Relaxed structures: amorphous SiO2/HfO2 with an oxide layer of 75% Ac and 25% Zr

Each slab has the added oxide between SiO2 below and HfO2 above. Learned potentials melted, quenched and relaxed it. DFT then relaxed only its middle, for up to 12 steps.

A slab (Ac6Hf24O109Si24Zr2), relaxed in r2SCAN:
165
Lattice="10.5 0 0 0 10.5 0 0 0 30" pbc="T T F"
O 2.688 8.373 5.29
O 5.634 8.903 5.329
O 8.114 7.74 5.387
O 8.917 5.226 5.622
O 0.233 7.231 5.611
O 9.83 2.774 5.834
O 7.098 3.295 6.038
O 2.514 5.866 5.96
Si 9.237 6.753 6.05
Si 4.132 8.754 5.992
O 1.936 1.716 6.11
Si 1.753 7.309 6.137
Si 7.04 8.724 6.134
O 4.581 2.198 6.299
Si 8.638 3.799 6.335
O 4.945 4.82 6.28
O 7.721 10.191 6.353
O 3.812 10.216 6.599
O 10.269 0.332 6.706
Si 0.407 1.832 6.661
Si 5.612 3.394 6.703
Si 3.354 1.25 6.811
Si 3.883 5.871 6.855
O 4.424 7.41 6.88
Si 8.854 0.055 7.465
O 9.16 6.843 7.673
O 6.888 8.104 7.655
O 1.863 7.658 7.757
O 8.757 3.938 7.962
O 0.353 2.418 8.2
O 8.46 1.379 8.315
O 5.71 3.415 8.308
O 3.043 1.366 8.379
O 3.432 5.638 8.41
Si 8.254 7.881 8.527
O 9.001 9.326 8.51
Si 9.342 2.672 8.793
Si 2.546 6.866 9.035
Si 5.644 2.923 9.876
O 1.132 6.528 9.853
O 8.598 7.116 9.931
O 3.492 7.867 9.901
Si 3.024 1.41 9.97
O 6.564 1.642 10.29
O 9.201 3.147 10.335
O 4.194 2.43 10.384
Si 10.143 6.827 10.522
O 1.708 2.082 10.562
O 5.437 9.663 10.601
O 3.009 10.397 10.579
O 5.92 4.33 10.671
O 7.916 9.877 10.752
Si 3.951 9.108 10.864
O 10.25 0.501 11.042
Si 6.572 0.226 11.186
O 10.31 8.337 11.19
O 9.966 5.48 11.429
Si 9.346 9.706 11.447
Si 9.594 3.927 11.716
Si 0.81 1.514 11.766
Si 5.767 5.151 12.038
O 4.469 6.069 12.237
O 0.208 2.933 12.368
O 3.749 8.592 12.414
O 7.108 5.982 12.501
O 6.513 0.47 12.745
O 1.468 0.827 13.039
O 8.549 3.882 12.962
O 9.227 9.633 13.036
O 5.923 4.091 13.325
Si 3.836 7.178 13.286
O 2.32 6.751 13.574
Si 7.437 4.832 13.666
Ac 0.984 8.89 13.663
O 4.588 7.311 14.726
Ac 7.841 -0.001 14.777
O 1.999 4.32 14.879
O 10.243 6.836 14.855
Ac 0.805 2.276 15.056
O 7.482 5.165 15.195
Ac 4.429 4.209 15.443
O 0.214 10.311 15.436
O 3.494 2.036 15.545
Hf 1.449 6.108 15.477
O 1.997 8.141 15.873
O 8.651 2.054 15.96
O 7.915 8.785 16.444
Hf 3.926 7.82 16.72
Ac 8.783 6.593 16.815
O 3.528 9.84 16.82
O 6.307 0.361 16.874
O 3.189 5.898 16.854
Hf 4.43 1.157 17.005
O 5.715 2.849 16.97
Hf 1.358 9.867 17.021
O 1.26 1.544 17.257
O 0.542 5.574 17.272
Zr 7.549 2.149 17.54
O 5.565 7.886 17.799
O 0.374 8.596 18.072
Hf 7.023 9.312 18.178
O 7.898 3.738 18.72
O 8.141 0.51 18.78
O 3.867 1.587 18.846
Hf 1.829 5.834 18.773
O 2.954 7.551 18.785
O 8.061 7.722 18.97
O 1.949 10.399 19.016
O 2.421 3.942 19.093
Zr 1.684 1.925 19.169
O 5.565 9.896 19.698
Hf 1.51 8.722 19.907
O 0.453 6.753 19.979
O 0.015 1.68 20.087
O 5.471 4.996 20.051
Ac 4.971 7.473 20.446
Hf 7.164 3.938 20.522
Hf 9.057 0.506 20.648
Hf 4.451 0.729 20.645
Hf 3.872 3.936 20.638
Hf 9.12 7.544 20.653
O 5.475 2.491 20.777
O 10.347 9.288 20.778
O 2.987 5.725 20.994
O 2.819 2.137 21.102
O 7.981 5.777 21.102
O 3.088 9.281 21.113
O 8.018 2.183 21.173
O 7.914 9.192 21.17
O 4.075 0.485 22.776
O 9.325 0.487 22.775
O 4.071 3.995 22.773
O 9.322 3.987 22.775
O 4.077 7.487 22.773
O 9.325 7.49 22.773
O 1.549 0.489 22.971
O 6.799 0.488 22.967
O 1.546 3.988 22.97
O 6.796 3.989 22.969
O 1.552 7.49 22.965
O 6.801 7.49 22.972
Hf 2.662 2.239 23.259
Hf 7.913 2.239 23.259
Hf 2.664 5.739 23.257
Hf 7.912 5.739 23.258
Hf 2.668 9.24 23.259
Hf 7.917 9.239 23.26
Hf 0.08 0.486 24.359
Hf 5.333 0.487 24.357
Hf 0.076 3.987 24.359
Hf 5.325 3.989 24.357
Hf 0.082 7.488 24.354
Hf 5.33 7.488 24.359
O 4.036 2.244 24.728
O 9.285 2.239 24.732
O 4.033 5.742 24.733
O 9.285 5.742 24.73
O 4.041 9.238 24.733
O 9.291 9.24 24.733
O 1.225 2.237 24.786
O 6.476 2.237 24.782
O 1.226 5.739 24.78
O 6.475 5.737 24.783
O 1.232 9.237 24.782
O 6.482 9.24 24.784

A slab (Ac6Hf24O109Si24Zr2), relaxed in r2SCAN:
165
Lattice="10.5 0 0 0 10.5 0 0 0 30" pbc="T T F"
O 8.064 9.692 5.421
O 6.904 7.275 5.662
O 8.141 2.042 5.862
O 1.685 6.778 5.932
O 9.667 7.594 5.937
O 1.143 9.414 5.926
O 4.306 6.373 6.059
Si 8.178 8.204 6.126
O 1.596 1.596 6.24
O 2.412 4.269 6.3
Si 8.206 0.493 6.416
Si 0.683 7.931 6.46
O 10.346 3.455 6.615
Si 2.838 5.842 6.586
Si 5.647 7.048 6.715
Si 0.858 0.258 6.808
O 9.749 0.4 6.93
Si 1.409 3.101 6.873
Si 8.802 3.103 6.939
O 8.108 4.556 7.114
O 5.395 8.51 7.444
O 6.993 0.261 7.511
O 7.948 8.412 7.747
O 6.148 6.028 7.863
O 0.767 7.976 8.09
O 2.857 6.079 8.18
Si 6.639 9.309 8.179
O 8.52 2.298 8.336
O 1.36 10.481 8.331
Si 7.375 5.182 8.431
O 1.627 2.932 8.46
Si 0.899 9.18 9.181
O 6.852 3.969 9.365
O 8.383 6.03 9.397
O 3.865 4.016 9.528
Si 3.094 5.47 9.648
Si 7.707 2.656 9.696
O 9.887 9.431 9.756
O 6.429 9.46 9.774
Si 2.391 3.254 9.863
O 6.652 1.516 10.093
O 1.748 4.753 10.26
O 1.786 8.767 10.459
O 3.701 6.605 10.617
O 6.256 6.618 10.74
Si 6.749 0.127 10.868
Si 7.835 6.416 10.868
O 2.508 2.165 10.994
O 8.612 2.916 11.005
Si 9.27 9.204 11.208
O 8.463 7.801 11.427
O 8.216 10.373 11.521
Si 4.93 6.819 11.636
O 0.814 6.622 11.749
Si 1.321 8.162 11.912
O 8.14 5.336 12.033
O 5.732 0.218 12.115
Si 8.846 3.871 12.294
O 10.438 4.149 12.321
O 4.984 8.261 12.327
O 10.446 9.056 12.319
Si 0.962 5.37 12.792
O 4.896 5.662 12.759
Ac 3.676 2.243 13.098
O 2.346 8.228 13.073
Si 5.319 9.573 13.246
O 2.215 4.483 13.273
O 8.466 3.28 13.736
O 4.072 10.255 13.971
O 0.215 5.924 14.188
Si 5.316 5.301 14.278
Ac 8.746 7.547 14.31
O 6.46 9.093 14.287
O 5.257 3.695 14.441
O 6.79 5.916 14.692
O 2.244 1.972 15.011
Ac 0.297 3.495 14.975
Ac 3.023 8.319 15.269
O 8.787 9.867 15.276
O 4.411 6.094 15.403
O 6.046 0.995 16.041
Ac 7.191 3.022 15.98
O 0.225 7.989 16.063
Zr 6.844 9.798 16.348
O 1.816 10.145 16.288
Si 1.901 1.254 16.424
O 1.737 4.706 16.466
O 0.239 1.48 16.597
Hf 6.104 6.66 16.638
O 7.729 7.725 16.563
Zr 10.174 9.895 16.681
O 5.044 8.452 16.785
O 9.521 4.843 16.897
Hf 0.694 6.268 16.983
O 6.167 4.734 17.13
O 2.861 1.871 17.582
O 8.327 0.059 17.679
O 2.554 7.023 17.706
Ac 3.749 4.48 17.78
O 8.015 2.829 18.66
O 5.316 6.59 18.669
O 5.187 2.658 18.773
O 10.491 6.244 18.834
O 5.434 9.927 18.817
O 0.072 10.048 18.756
O 0.058 2.845 18.922
Hf 9.322 4.474 18.914
Hf 3.986 8.199 18.878
O 2.832 9.851 18.878
Hf 4.049 0.996 19.131
Hf 9.249 1.182 19.142
O 2.328 4.621 19.905
O 7.698 4.923 20.003
Hf 6.475 2.95 20.244
O 7.585 8.06 20.151
O 2.537 7.863 20.301
Hf 1.291 9.755 20.315
O 7.731 0.965 20.404
O 2.517 1.34 20.396
Hf 1.205 6.4 20.432
Hf 6.427 6.426 20.393
Hf 6.623 9.743 20.437
Hf 1.334 2.946 20.455
O 10.478 1.069 20.848
O 5.319 4.581 20.848
O 5.093 8.167 20.81
O 5.213 1.144 20.857
O 10.392 4.599 20.855
O 0.103 8.142 20.883
O 1.113 2.87 22.487
O 6.369 2.866 22.495
O 1.118 6.365 22.487
O 6.369 6.36 22.492
O 1.113 9.863 22.486
O 6.363 9.869 22.494
O 3.839 2.866 22.68
O 9.089 2.87 22.691
O 3.841 6.366 22.689
O 9.09 6.369 22.684
O 3.837 9.868 22.689
O 9.083 9.866 22.678
Hf 4.954 1.118 22.978
Hf 10.199 1.116 22.967
Hf 4.956 4.615 22.975
Hf 10.204 4.62 22.972
Hf 4.952 8.117 22.975
Hf 10.203 8.119 22.969
Hf 2.366 2.865 24.071
Hf 7.617 2.867 24.082
Hf 2.365 6.365 24.075
Hf 7.619 6.366 24.077
Hf 2.363 9.866 24.073
Hf 7.617 9.865 24.075
O 1.067 1.116 24.439
O 1.068 4.621 24.449
O 1.07 8.118 24.444
O 6.322 8.116 24.445
O 3.508 1.12 24.499
O 6.32 1.12 24.454
O 8.761 1.112 24.495
O 3.51 4.612 24.494
O 6.32 4.616 24.453
O 8.764 4.621 24.5
O 3.511 8.115 24.499
O 8.764 8.118 24.497

A slab (Ac6Hf24O109Si24Zr2), relaxed in r2SCAN:
165
Lattice="10.5 0 0 0 10.5 0 0 0 30" pbc="T T F"
O 3.106 8.949 5.302
O 0.48 10.253 5.331
O 5.95 8.423 5.453
O 4.925 0.256 5.782
O 8.492 9.428 5.889
O 8.967 1.576 6.031
Si 4.584 9.181 5.98
Si 1.683 9.349 6.025
O 7.892 6.78 6.128
Si 9.61 0.079 6.209
Si 7.364 8.308 6.297
O 0.907 7.991 6.418
O 6.48 2.259 6.545
O 8.209 4.13 6.721
O 10.202 5.732 6.84
Si 5.309 1.259 6.986
Si 8.014 2.541 6.953
Si 8.597 5.654 7.072
O 2.145 10.183 7.337
O 3.987 2.076 7.355
Si 0.682 6.831 7.497
O 4.511 8.769 7.574
O 10.131 0.107 7.767
O 2.105 6.207 7.868
O 7.072 8.589 7.88
O 5.833 0.377 8.249
Si 1.116 0.447 8.33
O 1.533 2.036 8.315
O 8.243 2.182 8.525
Si 5.747 9.278 8.519
Si 3.064 2.583 8.553
O 3.358 4.165 8.621
O 8.265 6.064 8.622
O 0.012 7.313 8.901
Si 2.675 5.5 9.188
Si 9.18 6.802 9.659
O 1.348 0.143 9.905
O 3.466 1.708 9.909
Si 8.296 1.615 10.044
O 3.892 6.345 9.953
O 5.814 9.245 10.145
O 9.168 0.246 10.245
O 1.568 5.384 10.323
O 8.656 8.096 10.402
O 6.845 1.221 10.702
O 9.463 5.635 10.747
O 9.125 2.801 10.8
Si 2.404 0.938 10.895
Si 9.049 9.444 11.222
Si 6.356 10.273 11.349
Si 9.002 4.237 11.52
Si 4.18 6.498 11.54
O 7.415 4.377 11.791
O 5.761 6.415 11.779
O 2.041 2.192 11.934
O 2.688 10.284 11.962
O 7.711 9.713 12.098
Ac 0.847 6.699 12.153
O 3.514 7.794 12.228
O 10.29 9.134 12.187
O 3.415 5.332 12.464
O 5.311 10.291 12.538
Si 6.728 5.516 12.709
O 9.941 4.366 12.801
O 7.954 6.539 13.152
Zr 3.715 9.452 13.447
Si 2.326 2.104 13.515
O 5.989 4.872 13.963
Si 3.05 5.098 14.029
O 3.413 1.049 14.143
O 3.127 3.441 14.201
O 1.449 5.427 14.237
O 0.951 1.878 14.294
O 2.069 8.793 14.544
Ac 10.48 10.073 14.522
Si 8.431 6.903 14.657
O 9.89 7.567 14.657
Ac 10.02 3.748 15.089
O 3.691 6.029 15.17
O 7.172 7.829 15.241
O 4.913 9.245 15.489
O 6.164 1.603 15.641
O 8.407 5.6 15.6
O 9.112 1.571 15.725
Hf 4.319 2.136 15.686
Ac 5.94 5.559 16.194
Ac 1.434 6.937 16.21
Si 6.319 8.875 16.158
O 4.113 3.851 16.821
O 0.449 9.182 16.837
O 7.429 9.91 16.763
Zr 7.658 1.536 16.921
O 3.573 1.123 17.056
O 0.48 4.659 17.221
O 6.94 3.482 17.321
O 5.976 8.153 17.639
Ac 3.586 9.634 18.076
O 2.604 6.005 18.499
O 8.772 0.313 18.678
O 1.535 0.546 18.717
O 8.964 2.833 18.723
Hf 3.673 4.254 18.675
Hf 0.083 9.646 18.664
O 5.75 0.223 18.759
O 5.528 5.453 18.784
O 8.705 5.355 18.937
Hf 7.274 9.349 18.942
Hf 0.002 4.17 19.033
Hf 7.095 4.002 19.209
O 9.11 8.251 19.161
O 2.038 3.286 19.317
O 1.402 8.318 19.328
O 5.054 3.022 19.531
O 3.906 7.952 20.207
Hf 2.186 6.81 20.281
O 6.95 7.849 20.293
Hf 5.529 1.327 20.404
Hf 1.733 1.548 20.37
Hf 8.959 1.507 20.385
Hf 5.353 6.635 20.413
Hf 8.741 6.699 20.359
O 7.243 2.57 20.629
O 0.231 5.742 20.568
O 3.621 0.59 20.711
O 0.048 2.747 20.683
O 7.247 0.023 20.832
O 0.095 0.142 20.825
O 3.692 5.345 20.845
O 7.133 5.38 20.911
O 1.917 1.317 22.495
O 5.418 1.317 22.499
O 8.918 1.318 22.498
O 1.919 6.569 22.504
O 5.418 6.565 22.502
O 8.921 6.569 22.501
O 1.921 4.041 22.694
O 5.42 4.038 22.695
O 8.921 4.042 22.698
O 1.921 9.29 22.697
O 5.421 9.288 22.693
O 8.92 9.29 22.695
Hf 0.171 5.156 22.986
Hf 3.671 5.155 22.984
Hf 7.171 5.153 22.983
Hf 0.169 10.404 22.98
Hf 3.672 10.402 22.979
Hf 7.172 10.404 22.982
Hf 1.921 2.566 24.081
Hf 5.42 2.566 24.085
Hf 8.92 2.566 24.084
Hf 1.919 7.819 24.089
Hf 5.42 7.817 24.085
Hf 8.92 7.818 24.086
O 3.67 1.271 24.449
O 0.17 1.271 24.451
O 7.171 1.27 24.456
O 0.173 3.712 24.508
O 3.67 3.712 24.509
O 7.169 3.712 24.51
O 0.169 6.523 24.46
O 3.672 6.521 24.457
O 7.171 6.521 24.455
O 0.17 8.965 24.508
O 3.671 8.963 24.509
O 7.168 8.963 24.509

A slab (Ac6Hf24O109Si24Zr2), relaxed in r2SCAN:
165
Lattice="10.5 0 0 0 10.5 0 0 0 30" pbc="T T F"
O 5.563 3.87 5.29
O 8.309 4.967 5.304
O 2.836 3.386 5.524
O 0.028 6.51 5.563
O 0.514 9.245 5.679
O 0.252 3.848 5.787
O 1.137 1.319 5.981
Si 7.028 4.199 5.992
Si 9.777 5.136 6.026
O 6.629 0.207 6.184
O 9.182 0.542 6.203
O 7.637 2.713 6.2
Si 4.324 3.213 6.166
O 4.456 1.588 6.295
Si 1.472 2.885 6.26
O 4.326 9.26 6.343
Si 0.607 7.782 6.393
Si 0.201 0.11 6.514
Si 5.103 0.162 6.736
Si 7.81 1.194 6.699
O 2.194 7.564 6.712
O 6.644 5.121 7.287
Si 3.623 8.075 7.282
O 4.559 6.758 7.496
O 4.365 4.037 7.588
O 9.522 5.233 7.613
O 10.154 7.907 7.717
O 1.792 2.909 7.852
Si 5.218 5.362 8.055
O 0.399 10.289 8.136
O 5.194 0.178 8.344
O 7.838 1.337 8.301
O 3.38 8.829 8.708
Si 10.381 8.952 8.949
Si 10.048 5.27 9.141
O 6.185 8.514 9.063
O 1.14 4.933 9.256
Si 4.797 9.409 9.344
Si 1.8 3.426 9.38
O 5.286 5.145 9.648
O 8.872 9.107 9.553
Si 7.318 1.58 9.814
O 6.045 2.592 9.861
O 9.146 4.158 9.895
O 3.306 3.316 9.955
Si 7.354 9.086 10.048
O 9.772 6.553 10.125
O 0.909 8.529 10.106
O 0.732 2.611 10.338
Si 4.878 3.681 10.341
O 6.958 0.114 10.413
O 8.593 1.912 10.797
Si 9.754 3.042 10.931
O 4.65 9.426 10.968
Si 0.26 7.454 11.148
O 7.027 8.276 11.453
O 1.288 6.424 11.825
O 4.946 3.838 11.9
O 9.795 8.141 12.199
Si 5.605 8.895 12.245
O 9.833 3.715 12.388
Ac 8.134 5.999 12.535
O 4.908 7.552 12.885
O 6.185 9.998 13.213
O 1.908 4.329 13.419
Si 1.399 5.877 13.374
Ac 8.658 9.835 13.606
O 10.113 1.339 13.79
O 6.964 4.291 13.806
Ac 4.151 3.38 13.997
O 2.54 6.839 14.035
O 10.439 5.883 14.098
Zr 0.273 3.041 14.222
O 8.013 7.565 14.238
Si 4.141 7.131 14.297
O 2.117 2.104 14.893
O 4.702 5.696 14.914
Si 7.228 3.967 15.33
O 4.333 8.301 15.341
O 8.687 3.234 15.467
O 5.975 3.128 16.021
O 9.897 9.298 16.004
Ac 9.165 6.83 16.105
O 0.467 3.993 16.311
O 7.207 5.247 16.345
O 3.384 3.75 16.696
Hf 2.47 1.786 16.794
O 0.069 1.296 16.895
Hf 5.062 5.24 16.941
O 1.916 10.202 16.856
Si 0.284 10.176 17.016
O 4.321 1.112 17.285
Hf 9.451 2.89 17.306
O 3.288 6.178 17.366
Ac 3.676 8.579 17.498
Zr 1.799 4.877 17.629
O 7.877 1.75 17.844
O 0.527 6.614 17.787
Hf 5.899 2.112 17.998
O 5.731 6.851 17.954
O 1.652 2.743 18.425
O 8.479 7.903 18.629
O 0.047 9.769 18.606
O 5.455 3.987 18.671
O 9.266 4.167 18.8
O 5.381 9.264 19.068
Hf 10.392 7.762 19.31
Hf 6.715 7.715 19.451
O 1.966 4.859 19.689
O 1.953 7.973 19.725
O 6.154 1.365 19.857
O 3.239 0.917 20.229
Ac 8.807 0.514 20.413
Hf 1.902 2.762 20.401
O 7.118 6.014 20.426
O 0.668 1.141 20.605
Hf 5.468 4.653 20.637
Hf 8.973 4.822 20.646
O 4.21 6.255 20.645
O 10.363 6.334 20.688
Hf 1.825 9.972 20.665
Hf 5.108 10.388 20.659
Hf 2.291 6.327 20.91
O 7.009 9.17 21.046
O 0.017 9.044 21.128
O 3.726 3.536 21.172
O 0.09 3.597 21.198
O 7.249 3.636 21.184
O 3.607 9.058 21.253
O 1.904 4.969 22.794
O 5.403 4.968 22.794
O 8.905 4.974 22.8
O 1.895 10.219 22.78
O 5.4 10.216 22.78
O 8.898 10.22 22.781
O 1.899 2.442 22.985
O 5.402 2.442 22.982
O 8.901 2.446 22.989
O 1.903 7.689 22.977
O 5.402 7.687 22.978
O 8.902 7.692 22.986
Hf 0.152 3.56 23.281
Hf 3.651 3.557 23.274
Hf 7.151 3.56 23.279
Hf 0.153 8.808 23.262
Hf 3.652 8.806 23.26
Hf 7.151 8.805 23.264
Hf 1.898 0.967 24.368
Hf 5.399 0.967 24.367
Hf 8.898 0.967 24.37
Hf 1.905 6.223 24.375
Hf 5.402 6.221 24.377
Hf 8.904 6.224 24.382
O 3.655 4.926 24.749
O 0.147 10.173 24.737
O 3.65 10.174 24.732
O 7.148 10.173 24.737
O 0.149 2.114 24.803
O 3.649 2.115 24.798
O 7.148 2.115 24.801
O 0.16 4.927 24.757
O 7.152 4.926 24.754
O 0.156 7.37 24.796
O 3.653 7.371 24.796
O 7.15 7.369 24.798

A slab (Ac6Hf24O109Si24Zr2), relaxed in r2SCAN:
165
Lattice="10.5 0 0 0 10.5 0 0 0 30" pbc="T T F"
O 8.124 0.929 5.397
O 7.974 6.078 5.541
O 9.106 3.44 5.598
O 7.489 8.835 5.614
O 5.513 0.102 5.71
O 0.269 1.223 5.669
Si 9.298 1.867 6.035
Si 7.098 10.354 6.059
O 2.879 0.58 6.209
O 4.642 2.486 6.302
Si 8.251 4.642 6.32
O 5.643 7.14 6.334
Si 7.268 7.373 6.295
O 6.774 4.021 6.519
O 1.047 9.253 6.474
Si 1.318 0.357 6.59
Si 4.408 0.924 6.594
O 4.247 4.987 6.556
O 2.831 7.26 6.653
Si 5.257 3.793 6.988
Si 4.265 6.544 6.976
Si 1.547 7.996 7.38
O 7.22 0.104 7.671
O 9.171 1.807 7.655
O 9.016 5.047 7.709
O 0.276 7.023 7.663
O 8.074 7.434 7.728
O 1.049 0.831 8.127
O 4.71 0.629 8.184
Si 9.333 6.546 8.283
O 5.75 8.758 8.487
O 5.366 3.629 8.601
O 4.401 6.579 8.598
Si 6.03 10.327 8.724
Si 10.263 1.562 8.808
O 2.059 8.61 8.787
O 0.209 3.072 9.229
O 2.837 3.448 9.161
Si 5.104 7.7 9.499
Si 4.334 3.27 9.833
O 9.25 6.524 9.882
Si 1.491 3.595 10.027
O 6.434 0.152 10.23
O 9.884 0.853 10.22
Si 2.527 8.821 10.316
O 4.124 8.593 10.416
O 4.093 1.74 10.471
O 1.255 5.123 10.471
O 6.21 7.075 10.482
O 9.927 8.873 10.719
O 2.276 10.332 10.883
O 4.796 4.118 11.095
Si 9.454 7.411 11.205
O 1.971 7.605 11.204
O 1.714 2.549 11.313
Si 2.841 1.294 11.397
Si 9.739 10.31 11.474
Si 1.422 6.172 11.722
Si 6.66 0.027 11.83
O 8.245 0.043 12.047
Si 6.561 7.468 12
O 8.167 7.624 12.14
O 10.42 6.613 12.21
O 6.078 9.025 12.368
O 5.915 1.105 12.717
O 0.118 10.256 12.835
O 2.114 5.428 12.903
O 3.109 1.308 12.988
Ac 6.128 3.809 12.989
O 6.18 6.363 13.057
Ac 2.005 3.41 13.967
O 4.24 4.45 14.226
O 2.416 8.798 14.283
Ac 4.455 10.109 14.259
Zr 0.714 9.387 14.622
O 10.102 3.113 14.85
O 7.44 2.389 14.95
O 8.016 4.925 14.954
O 4.872 7.01 15.344
Ac 7.227 7.231 15.304
Si 8.567 3.501 15.409
Si 4.119 5.594 15.416
O 6.521 10.019 15.547
O 1.319 0.529 15.651
O 2.505 5.744 15.747
O 0.153 7.987 16.111
O 9.224 0.417 16.326
O 4.122 1.126 16.311
Hf 7.283 0.997 16.494
Hf 0.054 1.968 16.579
O 4.743 4.699 16.614
O 2.061 2.736 16.796
O 8.847 3.047 16.984
Zr 1.695 6.836 17.194
Hf 2.569 0.517 17.364
Hf 4.151 3.048 17.453
O 7.352 8.086 17.457
O 6.116 2.414 17.62
O 2.181 9.061 17.617
Ac 9.679 9.2 18.224
O 0.64 0.956 18.282
O 0.857 5.516 18.372
O 7.469 0.087 18.549
O 3.345 6.782 18.54
O 7.679 5.222 18.775
O 4.488 9.687 18.938
O 3.303 1.663 18.985
Hf 6.4 8.729 19.023
O 4.652 4.097 19.107
Hf 6.766 3.543 19.227
O 0.826 7.893 19.486
Hf 2.785 8.541 19.589
O 8.547 2.564 19.87
O 8.171 8.108 19.942
O 5.73 7.128 20.006
Hf 4.261 5.73 20.259
Hf 0.991 6.038 20.347
Hf 4.484 0.696 20.381
Ac 0.643 2.045 20.399
O 6.002 2.009 20.445
Hf 7.778 6.229 20.428
Hf 7.794 0.838 20.452
O 9.623 0.058 20.749
O 2.434 4.618 20.842
O 6.222 4.814 20.94
O 9.659 5.269 20.88
O 2.784 7.138 20.948
O 6.155 9.986 20.891
O 2.685 10.19 20.87
O 0.863 0.834 22.556
O 4.363 0.841 22.552
O 7.863 0.841 22.554
O 0.867 6.084 22.559
O 4.363 6.092 22.557
O 7.862 6.094 22.56
O 0.865 3.558 22.75
O 7.867 3.567 22.747
O 0.863 8.808 22.741
O 4.364 3.566 22.753
O 4.364 8.815 22.755
O 7.863 8.815 22.753
Hf 2.614 4.68 23.042
Hf 6.115 4.684 23.038
Hf 9.617 4.682 23.041
Hf 2.612 9.928 23.034
Hf 6.113 9.932 23.04
Hf 9.614 9.93 23.035
Hf 0.863 2.091 24.141
Hf 4.362 2.093 24.138
Hf 7.864 2.097 24.137
Hf 0.864 7.346 24.139
Hf 4.363 7.343 24.143
Hf 7.863 7.347 24.144
O 2.612 0.798 24.506
O 6.111 0.803 24.509
O 9.612 0.801 24.508
O 2.616 6.051 24.514
O 6.112 6.053 24.512
O 9.614 6.053 24.512
O 2.611 3.24 24.57
O 6.116 3.244 24.562
O 9.614 3.243 24.567
O 2.608 8.493 24.565
O 6.114 8.495 24.571
O 9.617 8.495 24.564
